Relaxed surfaces of WSeS (P-3m1)

Miller indices refer to the conventional cell with roughly a = 3.2 Å, c = 13.5 Å. A slab's termination, or an adsorbate's site, needn't be the most stable one. Unless it was free, the lattice is the bulk crystal's, which may come from another functional.

A (0001) slab (2 S, 2 Se and 2 W atoms), relaxed in r2SCAN+rVV10:
6
Lattice="3.177 0 0 -1.5885 2.7513 0 0 0 24.0286" pbc="T T F"
Se 0 1.834 7.185
W 1.588 0.917 8.904
S 0 1.834 10.454
S 1.588 0.917 13.575
W 0 1.834 15.125
Se 1.588 0.917 16.843

A (0001) slab (2 S, 2 Se and 2 W atoms), relaxed in r2SCAN+rVV10:
6
Lattice="3.177 0 0 -1.5885 2.7513 0 0 0 24.1415" pbc="T T F"
S 1.588 0.917 7.155
W 0 1.834 8.705
Se 1.588 0.917 10.425
Se 0 1.834 13.717
W 1.588 0.917 15.437
S 0 1.834 16.987

A (0001) slab (4 S, 4 Se and 4 W atoms), relaxed in r2SCAN+rVV10 with the first 6 atoms held:
12
Lattice="3.177 0 0 -1.5885 2.7513 0 0 0 36.3734" pbc="T T F"
Se 0 1.834 13.542
W 1.588 0.917 15.241
S 0 1.834 16.772
S 1.588 0.917 19.602
W 0 1.834 21.132
Se 1.588 0.917 22.831
S 1.588 0.917 6.989
W 0 1.834 8.539
Se 1.588 0.917 10.259
Se 0 1.834 26.115
W 1.588 0.917 27.835
S 0 1.834 29.385

A (0001) slab (4 S, 4 Se and 4 W atoms), relaxed in r2SCAN+rVV10 with the first 6 atoms held:
12
Lattice="3.177 0 0 -1.5885 2.7513 0 0 0 36.2605" pbc="T T F"
S 1.588 0.917 13.429
W 0 1.834 14.96
Se 1.588 0.917 16.659
Se 0 1.834 19.602
W 1.588 0.917 21.301
S 0 1.834 22.831
Se 0 1.834 7.04
W 1.588 0.917 8.759
S 0 1.834 10.308
S 1.588 0.917 25.952
W 0 1.834 27.502
Se 1.588 0.917 29.22
